Relaxed structures from a DFT study of the etch step *WOCl + *Cl → WOCl2(g) (the W is an adatom, and takes Cl from the terrace) on W(110) with 0.9 Cl per nm² on its terrace

They can include metastable forms and reference structures, such as a clean host or a free molecule. Learned potentials proposed many of the starting structures, and made any amorphous part.

A slab (Cl2OW65), relaxed in r2SCAN+rVV10 with the first 32 atoms held:
68
Lattice="10.9511 0 0 -3.6504 10.3248 0 0 0 22.5" pbc="T T F"
W 0.913 1.291 6
W 3.65 1.291 6
W 6.388 1.291 6
W 9.126 1.291 6
W 0 3.872 6
W 2.738 3.872 6
W 5.475 3.872 6
W 8.213 3.872 6
W -0.913 6.453 6
W 1.825 6.453 6
W 4.563 6.453 6
W 7.301 6.453 6
W -1.825 9.034 6
W 0.913 9.034 6
W 3.65 9.034 6
W 6.388 9.034 6
W 0 0 8.235
W 2.738 0 8.235
W 5.476 0 8.235
W 8.213 0 8.235
W -0.913 2.581 8.235
W 1.825 2.581 8.235
W 4.563 2.581 8.235
W 7.301 2.581 8.235
W -1.825 5.162 8.235
W 0.913 5.162 8.235
W 3.65 5.162 8.235
W 6.388 5.162 8.235
W -2.738 7.744 8.235
W 0 7.744 8.235
W 2.738 7.744 8.235
W 5.475 7.744 8.235
W 0.896 1.265 10.441
W 4.58 6.482 10.446
W 3.645 1.296 10.482
W 6.38 1.301 10.486
W 9.117 1.302 10.469
W 0 3.866 10.479
W 2.727 3.878 10.475
W 5.47 3.878 10.478
W 8.211 3.875 10.473
W -0.893 6.439 10.492
W 1.822 6.45 10.473
W 7.305 6.451 10.474
W -1.82 9.027 10.47
W 0.911 9.033 10.475
W 3.648 9.04 10.49
W 6.384 9.037 10.493
W 0.011 0.007 12.609
W 5.427 0.035 12.631
W 1.803 2.554 12.635
W 7.295 2.572 12.634
W 10.018 2.58 12.622
W 3.674 5.173 12.62
W 6.402 5.158 12.634
W 9.121 5.164 12.641
W 5.526 7.705 12.647
W -2.741 7.751 12.64
W 0.008 7.754 12.644
W 2.7 7.774 12.639
W -0.91 10.307 12.636
W 8.199 0.03 12.675
W 4.563 2.588 12.778
W 0.878 5.182 12.886
W 2.686 3.914 14.601
Cl 4.217 8.607 14.558
O 1.184 4.982 14.832
Cl 4.507 2.634 15.419

A slab (Cl2OW65), relaxed in r2SCAN+rVV10 with the first 32 atoms held:
68
Lattice="10.9511 0 0 -3.6504 10.3248 0 0 0 22.5" pbc="T T F"
W 0.913 1.291 6
W 3.65 1.291 6
W 6.388 1.291 6
W 9.126 1.291 6
W 0 3.872 6
W 2.738 3.872 6
W 5.475 3.872 6
W 8.213 3.872 6
W -0.913 6.453 6
W 1.825 6.453 6
W 4.563 6.453 6
W 7.301 6.453 6
W -1.825 9.034 6
W 0.913 9.034 6
W 3.65 9.034 6
W 6.388 9.034 6
W 0 0 8.235
W 2.738 0 8.235
W 5.476 0 8.235
W 8.213 0 8.235
W -0.913 2.581 8.235
W 1.825 2.581 8.235
W 4.563 2.581 8.235
W 7.301 2.581 8.235
W -1.825 5.162 8.235
W 0.913 5.162 8.235
W 3.65 5.162 8.235
W 6.388 5.162 8.235
W -2.738 7.744 8.235
W 0 7.744 8.235
W 2.738 7.744 8.235
W 5.475 7.744 8.235
W 2.715 3.85 10.446
W 0.911 1.289 10.48
W 3.652 1.286 10.47
W 6.385 1.294 10.469
W 9.132 1.3 10.478
W -0.004 3.874 10.484
W 5.469 3.867 10.46
W 8.212 3.882 10.489
W -0.91 6.447 10.502
W 1.819 6.425 10.465
W 4.574 6.477 10.477
W 7.284 6.47 10.522
W -1.827 9.041 10.468
W 0.906 9.034 10.465
W 3.683 9.045 10.455
W 6.405 9.037 10.48
W 5.454 0.03 12.642
W 8.216 -0.001 12.61
W 1.831 2.572 12.606
W 4.587 2.558 12.637
W 7.3 2.579 12.633
W 10.037 2.583 12.638
W 3.695 5.102 12.602
W -0.011 7.782 12.625
W 2.682 7.808 12.596
W -0.929 10.312 12.634
W 7.28 10.29 12.639
W -1.751 5.122 12.67
W 6.379 5.112 12.685
W 8.181 7.77 12.693
W 0.948 5.198 12.781
W 5.39 7.766 12.939
Cl 7.882 6.029 14.557
W 3.345 6.526 14.623
O 5.002 7.392 14.83
Cl 1.313 5.557 15.427

A slab (Cl2OW65), relaxed in r2SCAN+rVV10 with the first 32 atoms held:
68
Lattice="10.9511 0 0 -3.6504 10.3248 0 0 0 22.5" pbc="T T F"
W 0.913 1.291 6
W 3.65 1.291 6
W 6.388 1.291 6
W 9.126 1.291 6
W 0 3.872 6
W 2.738 3.872 6
W 5.475 3.872 6
W 8.213 3.872 6
W -0.913 6.453 6
W 1.825 6.453 6
W 4.563 6.453 6
W 7.301 6.453 6
W -1.825 9.034 6
W 0.913 9.034 6
W 3.65 9.034 6
W 6.388 9.034 6
W 0 0 8.235
W 2.738 0 8.235
W 5.476 0 8.235
W 8.213 0 8.235
W -0.913 2.581 8.235
W 1.825 2.581 8.235
W 4.563 2.581 8.235
W 7.301 2.581 8.235
W -1.825 5.162 8.235
W 0.913 5.162 8.235
W 3.65 5.162 8.235
W 6.388 5.162 8.235
W -2.738 7.744 8.235
W 0 7.744 8.235
W 2.738 7.744 8.235
W 5.475 7.744 8.235
W 3.636 1.264 10.437
W 7.317 6.477 10.433
W 0.905 1.291 10.48
W 6.385 1.294 10.488
W 9.111 1.309 10.481
W -0.004 3.872 10.476
W 2.735 3.862 10.477
W 5.465 3.878 10.47
W 8.204 3.877 10.485
W -0.906 6.448 10.476
W 1.838 6.438 10.488
W 4.565 6.455 10.496
W -1.824 9.031 10.475
W 0.921 9.024 10.478
W 3.651 9.036 10.495
W 6.378 9.045 10.486
W 0.011 0.006 12.631
W 2.736 0.004 12.617
W 5.431 0.016 12.634
W 1.805 2.591 12.625
W 4.548 2.559 12.636
W 10.033 2.579 12.631
W -1.805 5.165 12.634
W 0.91 5.165 12.641
W 6.419 5.181 12.629
W -2.738 7.744 12.614
W 5.541 7.722 12.645
W 0.012 7.75 12.645
W 8.196 0.025 12.674
W 2.701 7.757 12.678
W 7.301 2.564 12.775
W 3.605 5.162 12.877
W 5.427 3.93 14.602
Cl 4.236 8.6 14.562
O 3.926 5.014 14.818
Cl 7.228 2.624 15.422

A slab (Cl2OW65), relaxed in r2SCAN+rVV10 with the first 32 atoms held:
68
Lattice="10.9511 0 0 -3.6504 10.3248 0 0 0 22.5" pbc="T T F"
W 0.913 1.291 6
W 3.65 1.291 6
W 6.388 1.291 6
W 9.126 1.291 6
W 0 3.872 6
W 2.738 3.872 6
W 5.475 3.872 6
W 8.213 3.872 6
W -0.913 6.453 6
W 1.825 6.453 6
W 4.563 6.453 6
W 7.301 6.453 6
W -1.825 9.034 6
W 0.913 9.034 6
W 3.65 9.034 6
W 6.388 9.034 6
W 0 0 8.235
W 2.738 0 8.235
W 5.476 0 8.235
W 8.213 0 8.235
W -0.913 2.581 8.235
W 1.825 2.581 8.235
W 4.563 2.581 8.235
W 7.301 2.581 8.235
W -1.825 5.162 8.235
W 0.913 5.162 8.235
W 3.65 5.162 8.235
W 6.388 5.162 8.235
W -2.738 7.744 8.235
W 0 7.744 8.235
W 2.738 7.744 8.235
W 5.475 7.744 8.235
W 6.405 9.064 10.435
W 0.916 1.296 10.484
W 3.655 1.286 10.481
W 6.39 1.287 10.48
W 9.12 1.302 10.478
W -0.004 3.879 10.482
W 2.728 3.858 10.462
W 5.467 3.872 10.477
W 8.197 3.88 10.483
W 4.56 6.441 10.484
W -0.917 6.453 10.469
W 1.83 6.455 10.495
W 7.293 6.463 10.477
W -1.818 9.035 10.477
W 0.923 9.026 10.482
W 3.661 9.032 10.487
W 2.74 0 12.647
W 8.201 0.017 12.644
W 10.946 0.004 12.614
W 1.823 2.573 12.626
W 4.557 2.572 12.63
W 7.293 2.572 12.633
W 10.032 2.583 12.639
W 0.863 5.147 12.626
W -1.826 5.169 12.628
W -0.01 7.742 12.635
W -2.714 7.754 12.63
W 5.525 7.794 12.645
W 1.828 10.294 12.643
W 3.66 5.104 12.656
W 2.71 7.737 12.748
W 6.383 5.165 12.772
O 2.977 6.413 14.339
W 4.814 6.609 14.705
Cl 6.596 5.121 15.274
Cl 5.106 7.789 16.649

A slab (Cl2OW65), relaxed in r2SCAN+rVV10 with the first 32 atoms held:
68
Lattice="10.9511 0 0 -3.6504 10.3248 0 0 0 22.5" pbc="T T F"
W 0.913 1.291 6
W 3.65 1.291 6
W 6.388 1.291 6
W 9.126 1.291 6
W 0 3.872 6
W 2.738 3.872 6
W 5.475 3.872 6
W 8.213 3.872 6
W -0.913 6.453 6
W 1.825 6.453 6
W 4.563 6.453 6
W 7.301 6.453 6
W -1.825 9.034 6
W 0.913 9.034 6
W 3.65 9.034 6
W 6.388 9.034 6
W 0 0 8.235
W 2.738 0 8.235
W 5.476 0 8.235
W 8.213 0 8.235
W -0.913 2.581 8.235
W 1.825 2.581 8.235
W 4.563 2.581 8.235
W 7.301 2.581 8.235
W -1.825 5.162 8.235
W 0.913 5.162 8.235
W 3.65 5.162 8.235
W 6.388 5.162 8.235
W -2.738 7.744 8.235
W 0 7.744 8.235
W 2.738 7.744 8.235
W 5.475 7.744 8.235
W 7.318 6.483 10.435
W 0.908 1.297 10.482
W 3.64 1.277 10.462
W 6.379 1.291 10.478
W 9.11 1.299 10.483
W -0.004 3.872 10.469
W 2.743 3.873 10.494
W 5.473 3.859 10.485
W 8.205 3.881 10.477
W 1.836 6.445 10.483
W -0.905 6.454 10.477
W 4.574 6.451 10.487
W -1.822 9.04 10.483
W 0.917 9.03 10.481
W 3.652 9.031 10.48
W 6.382 9.046 10.477
W 10.945 0.001 12.639
W -0.914 2.587 12.628
W 1.776 2.565 12.625
W -1.801 5.173 12.63
W 0.903 5.16 12.635
W 6.438 5.214 12.644
W 0.002 7.744 12.647
W 2.741 7.712 12.643
W 8.209 7.748 12.614
W 5.463 7.761 12.645
W -0.915 10.317 12.627
W 1.819 10.316 12.63
W 4.555 10.315 12.633
W 4.572 2.523 12.657
W 3.624 5.154 12.749
W 7.295 2.584 12.773
O 3.896 3.835 14.343
W 5.731 4.033 14.706
Cl 7.511 2.54 15.274
Cl 6.034 5.214 16.647

A slab (Cl2OW65), relaxed in r2SCAN+rVV10 with the first 32 atoms held:
68
Lattice="10.9511 0 0 -3.6504 10.3248 0 0 0 22.5" pbc="T T F"
W 0.913 1.291 6
W 3.65 1.291 6
W 6.388 1.291 6
W 9.126 1.291 6
W 0 3.872 6
W 2.738 3.872 6
W 5.475 3.872 6
W 8.213 3.872 6
W -0.913 6.453 6
W 1.825 6.453 6
W 4.563 6.453 6
W 7.301 6.453 6
W -1.825 9.034 6
W 0.913 9.034 6
W 3.65 9.034 6
W 6.388 9.034 6
W 0 0 8.235
W 2.738 0 8.235
W 5.476 0 8.235
W 8.213 0 8.235
W -0.913 2.581 8.235
W 1.825 2.581 8.235
W 4.563 2.581 8.235
W 7.301 2.581 8.235
W -1.825 5.162 8.235
W 0.913 5.162 8.235
W 3.65 5.162 8.235
W 6.388 5.162 8.235
W -2.738 7.744 8.235
W 0 7.744 8.235
W 2.738 7.744 8.235
W 5.475 7.744 8.235
W 6.408 9.059 10.435
W 0.914 1.292 10.482
W 3.655 1.283 10.478
W 6.388 1.289 10.475
W 9.117 1.299 10.478
W -0.008 3.871 10.478
W 2.725 3.855 10.452
W 5.466 3.874 10.476
W 8.195 3.883 10.488
W 1.823 6.444 10.475
W -0.915 6.452 10.476
W 4.553 6.457 10.483
W 7.293 6.465 10.475
W -1.814 9.031 10.475
W 0.935 9.016 10.495
W 3.661 9.033 10.481
W 8.208 0.02 12.628
W 1.827 2.589 12.623
W 4.565 2.555 12.625
W 7.297 2.577 12.633
W 10.034 2.587 12.638
W 3.627 5.113 12.636
W 0.897 5.16 12.627
W 9.123 5.161 12.63
W -2.717 7.744 12.633
W -0.006 7.737 12.641
W 5.515 7.78 12.638
W -3.65 10.323 12.61
W -0.911 10.319 12.641
W 1.822 10.318 12.639
W 6.352 5.168 12.781
W 2.724 7.734 12.898
W 4.618 6.662 14.708
O 2.969 7.542 14.802
Cl 6.36 4.939 15.223
Cl 5.367 7.557 16.711
